Relaxed surfaces of Co20Ni3B6 (Fm-3m)

Miller indices refer to the conventional cell with roughly a = 10.4 Å. A slab's termination, or an adsorbate's site, needn't be the most stable one. Unless it was free, the lattice is the bulk crystal's, which may come from another functional.

A (111) slab (12 B, 40 Co and 6 Ni atoms, net moment 65.2 μB), relaxed in r2SCAN with the first 23 atoms held:
58
Lattice="7.3353 0 0 -3.6677 6.3526 0 0 0 25.1588" pbc="T T F"
Co 1.908 1.102 10.723
Co 5.427 1.102 10.723
Co 3.668 4.149 10.723
Co 0 2.799 10.968
Co -1.244 4.953 10.968
Co 1.244 4.953 10.968
B 3.668 0.245 11.328
B 2.046 3.054 11.328
B 5.289 3.054 11.328
Ni 0 0 11.502
Co 3.668 2.118 12.16
Co 2.424 0.037 12.999
Co 4.911 0.037 12.999
Co 1.244 2.081 12.999
Co 6.092 2.081 12.999
Ni 0 4.235 12.999
Co 2.487 4.235 12.999
Co 4.848 4.235 12.999
Co 0 0 13.839
Ni 3.668 2.118 14.497
B 0 1.872 14.67
B -2.046 5.417 14.67
B 2.046 5.417 14.67
Ni 0 0 7.041
Co -1.196 2.157 7.12
Co 1.196 2.157 7.12
Co -2.398 4.239 7.12
Co 2.398 4.239 7.12
Co -1.202 6.31 7.12
Co 1.202 6.31 7.12
Ni 0 4.235 7.737
Co 3.668 2.118 7.76
B 2.066 1.193 8.698
B 5.27 1.193 8.698
B 3.668 3.968 8.698
Co 0 1.4 9.093
Co -2.455 5.653 9.093
Co 2.455 5.653 9.093
Co -1.807 3.192 9.244
Co 1.807 3.192 9.244
Co 0 6.321 9.244
Co -1.265 3.505 15.01
Co 1.265 3.505 15.01
Co 0 5.695 15.01
Co 1.769 1.021 15.268
Co 5.567 1.021 15.268
Co 3.668 4.31 15.268
Co 0 1.965 16.709
Co -1.966 5.37 16.709
Co 1.966 5.37 16.709
Co 3.668 0.68 16.959
Co 2.423 2.836 16.959
Co 4.913 2.836 16.959
Ni 0 4.235 17.022
B 1.679 0.969 17.326
B 5.657 0.969 17.326
B 3.668 4.414 17.326
Co 0 0 18.027

A (111) slab (12 B, 40 Co and 6 Ni atoms, net moment 64.7 μB), relaxed in r2SCAN with the first 19 atoms held:
58
Lattice="7.3353 0 0 -3.6677 6.3526 0 0 0 25.341" pbc="T T F"
Co 1.908 1.102 11.563
Co 5.427 1.102 11.563
Co 3.668 4.149 11.563
Co 0 2.799 11.808
Co -1.244 4.953 11.808
Co 1.244 4.953 11.808
B 3.668 0.245 12.168
B 2.046 3.054 12.168
B 5.289 3.054 12.168
Ni 0 0 12.342
Co 3.668 2.118 12.999
Co 2.424 0.037 13.839
Co 4.911 0.037 13.839
Co 1.244 2.081 13.839
Co 6.092 2.081 13.839
Ni 0 4.235 13.839
Co 2.487 4.235 13.839
Co 4.848 4.235 13.839
Co 0 0 14.679
Co 0 4.235 7.151
Ni 0 0 7.878
Co -1.191 2.175 7.908
Co 1.191 2.175 7.908
Co -2.38 4.234 7.908
Co 2.38 4.234 7.908
Co -1.189 6.297 7.908
Co 1.189 6.297 7.908
Co 3.668 2.118 8.54
B 2.04 1.178 9.507
B 5.295 1.178 9.507
B 3.668 3.997 9.507
Ni 0 4.235 9.466
Co 0 1.425 9.896
Co -2.433 5.64 9.896
Co 2.433 5.64 9.896
Co 3.668 0.117 10.12
Co 1.935 3.118 10.12
Co 5.4 3.118 10.12
Ni 3.668 2.118 15.3
B 0 1.861 15.547
B -2.056 5.422 15.547
B 2.056 5.422 15.547
Co -1.262 3.506 15.853
Co 1.262 3.506 15.853
Co 0 5.692 15.853
Co 1.782 1.029 16.086
Co 5.553 1.029 16.086
Co 3.668 4.294 16.086
Co 0 1.859 17.586
Co -2.057 5.423 17.586
Co 2.057 5.423 17.586
Co 3.668 0.646 17.795
Co 2.393 2.853 17.795
Co 4.942 2.853 17.795
Ni 0 4.235 17.863
B 1.728 0.997 18.087
B 5.608 0.997 18.087
B 3.668 4.358 18.087

A (110) slab (18 B, 60 Co and 9 Ni atoms, net moment 98.5 μB), relaxed in r2SCAN with the first 29 atoms held:
87
Lattice="7.3353 0 0 0 10.3737 0 0 0 23.8428" pbc="T T F"
Co 1.244 1.759 10.741
Co 6.092 1.759 10.741
Co 3.668 5.187 10.678
Co 1.244 8.615 10.741
Co 6.092 8.615 10.741
B 1.621 5.187 11.119
B 5.714 5.187 11.119
Co 0 3.943 11.257
Co 0 6.431 11.257
Co 3.668 1.244 11.406
Co 3.668 9.13 11.406
B 2.046 0 11.544
B 5.289 0 11.544
Co 2.424 3.428 11.921
Co 4.911 3.428 11.921
Co 2.424 6.946 11.921
Co 4.911 6.946 11.921
Co 0 0 11.985
Co 1.908 1.244 13.165
Co 5.427 1.244 13.165
B 3.668 2.293 13.165
Ni 0 2.593 13.165
Co 1.18 5.187 13.165
Ni 3.668 5.187 13.165
Co 6.155 5.187 13.165
Ni 0 7.78 13.165
B 3.668 8.081 13.165
Co 1.908 9.13 13.165
Co 5.427 9.13 13.165
Co 0 0 7.179
Co 2.499 3.401 7.254
Co 4.836 3.401 7.254
Co 2.499 6.972 7.254
Co 4.836 6.972 7.254
B 2.072 0 7.422
B 5.263 0 7.422
Co 3.668 1.237 7.564
Co 3.668 9.137 7.564
Co 0 3.901 7.727
Co 0 6.473 7.727
B 1.59 5.187 7.78
B 5.746 5.187 7.78
Co 1.273 1.728 8.247
Co 6.063 1.728 8.247
Co 1.273 8.646 8.247
Co 6.063 8.646 8.247
Co 3.668 5.187 8.286
Ni 0 0 9.533
Co 2.496 0 9.483
Co 4.839 0 9.483
Ni 3.668 2.564 9.504
B 0 2.855 9.5
Co 1.742 3.951 9.495
Co 5.594 3.951 9.495
Co 1.742 6.423 9.495
Co 5.594 6.423 9.495
B 0 7.519 9.5
Ni 3.668 7.81 9.504
Co 0 0 14.371
Co 2.436 3.443 14.428
Co 4.899 3.443 14.428
Co 2.436 6.931 14.428
Co 4.899 6.931 14.428
B 2.043 0 14.749
B 5.292 0 14.749
Co 3.668 1.237 14.874
Co 3.668 9.137 14.874
Co 0 3.933 15.035
Co 0 6.441 15.035
B 1.602 5.187 15.225
B 5.734 5.187 15.225
Co 1.268 1.723 15.658
Co 6.068 1.723 15.658
Co 1.268 8.651 15.658
Co 6.068 8.651 15.658
Co 3.668 5.187 15.847
Ni 3.668 2.714 16.56
Ni 3.668 7.66 16.56
Co 2.491 0 16.72
Co 4.845 0 16.72
Ni 0 0 16.819
B 0 2.795 16.752
Co 1.669 3.919 16.783
Co 5.666 3.919 16.783
Co 1.669 6.455 16.783
Co 5.666 6.455 16.783
B 0 7.579 16.752

A (100) slab (12 B, 40 Co and 6 Ni atoms, net moment 65.4 μB), relaxed in r2SCAN with the first 20 atoms held:
58
Lattice="7.3353 0 0 0 7.3353 0 0 0 24.0931" pbc="T T F"
Co 1.759 0 10.848
Co 5.576 0 10.848
Co 0 1.759 10.848
Co 0 5.576 10.848
Co 2.424 2.424 11.362
Co 4.911 2.424 11.362
Co 2.424 4.911 11.362
Co 4.911 4.911 11.362
B 0 0 11.896
Ni 3.668 0 12.197
Ni 0 3.668 12.197
B 3.668 3.668 12.497
Co 1.244 1.244 13.031
Co 6.092 1.244 13.031
Co 1.244 6.092 13.031
Co 6.092 6.092 13.031
Co 3.668 1.908 13.546
Co 1.908 3.668 13.546
Co 5.427 3.668 13.546
Co 3.668 5.427 13.546
Ni 3.668 0 7.317
Ni 0 3.668 7.317
B 0 0 7.508
Co 2.412 2.412 7.793
Co 4.923 2.412 7.793
Co 2.412 4.923 7.793
Co 4.923 4.923 7.793
Co 1.713 0 8.393
Co 5.622 0 8.393
Co 0 1.713 8.393
Co 0 5.622 8.393
Ni 3.668 3.668 9.523
Co 3.668 1.197 9.563
B 1.624 1.624 9.617
B 5.712 1.624 9.617
Co 1.197 3.668 9.563
Co 6.138 3.668 9.563
B 1.624 5.712 9.617
B 5.712 5.712 9.617
Co 3.668 6.138 9.563
Ni 0 0 14.803
Co 2.476 0 14.758
Co 4.859 0 14.758
B 2.096 2.096 14.821
B 5.239 2.096 14.821
Co 0 2.476 14.758
Co 0 4.859 14.758
B 2.096 5.239 14.821
B 5.239 5.239 14.821
Co 3.668 1.796 16.108
Co 1.796 3.668 16.108
Co 5.54 3.668 16.108
Co 3.668 5.54 16.108
Co 1.226 1.226 16.462
Co 6.109 1.226 16.462
Co 1.226 6.109 16.462
Co 6.109 6.109 16.462
B 3.668 3.668 16.609
